Relaxed structures: Im-3m Mo(110) on Pmmn Cu3Ge(100)

10 cells of Mo(110) on 3 of Cu3Ge(100), with [3-31] along [01-1]; the film is strained by +1.5% and −0.6% in the plane and −0.3% along its normal. The learned potential PET-MAD placed the film on the substrate, for up to three pairs of terminations. DFT then relaxed up to 6 Å on each side of the interface, with the rest of the substrate held and the rest of the film rigid, and the same atoms of each slab alone.

The strained slab of Im-3m Mo(110) alone (Mo60), relaxed in r2SCAN+rVV10:
60
Lattice="4.5194 5.2182 0 -9.0388 5.2182 0 0 0 24" pbc="T T F"
Mo -0.394 0.766 6.547
Mo -4.914 3.375 6.547
Mo -2.202 3.375 6.547
Mo 0.51 3.375 6.547
Mo -6.721 5.984 6.547
Mo -4.01 5.984 6.547
Mo -1.298 5.984 6.547
Mo 1.414 5.984 6.547
Mo -5.817 8.593 6.547
Mo -3.106 8.593 6.547
Mo -1.299 2.071 8.651
Mo 1.413 2.071 8.651
Mo -5.818 4.68 8.651
Mo -3.106 4.68 8.651
Mo -0.395 4.68 8.651
Mo 2.317 4.68 8.651
Mo -4.914 7.289 8.651
Mo -2.203 7.289 8.651
Mo 0.509 7.289 8.651
Mo -4.01 9.898 8.651
Mo -0.395 0.767 10.873
Mo -4.914 3.376 10.873
Mo -2.203 3.376 10.873
Mo 0.509 3.376 10.873
Mo -6.722 5.985 10.873
Mo -4.01 5.985 10.873
Mo -1.299 5.985 10.873
Mo 1.413 5.985 10.873
Mo -5.818 8.594 10.873
Mo -3.107 8.594 10.873
Mo -1.3 2.072 13.101
Mo 1.412 2.072 13.101
Mo -5.819 4.681 13.101
Mo -3.107 4.681 13.101
Mo -0.396 4.681 13.101
Mo 2.316 4.681 13.101
Mo -4.915 7.29 13.101
Mo -2.204 7.29 13.101
Mo 0.508 7.29 13.101
Mo -4.011 9.899 13.101
Mo -0.392 0.766 15.319
Mo -4.911 3.375 15.319
Mo -2.2 3.375 15.319
Mo 0.512 3.375 15.319
Mo -6.719 5.984 15.319
Mo -4.007 5.984 15.319
Mo -1.296 5.984 15.319
Mo 1.416 5.984 15.319
Mo -5.815 8.593 15.319
Mo -3.103 8.593 15.319
Mo -1.297 2.071 17.43
Mo 1.414 2.071 17.43
Mo -5.817 4.681 17.43
Mo -3.105 4.681 17.43
Mo -0.393 4.681 17.43
Mo 2.318 4.681 17.43
Mo -4.913 7.29 17.43
Mo -2.201 7.29 17.43
Mo 0.51 7.29 17.43
Mo -4.009 9.899 17.43
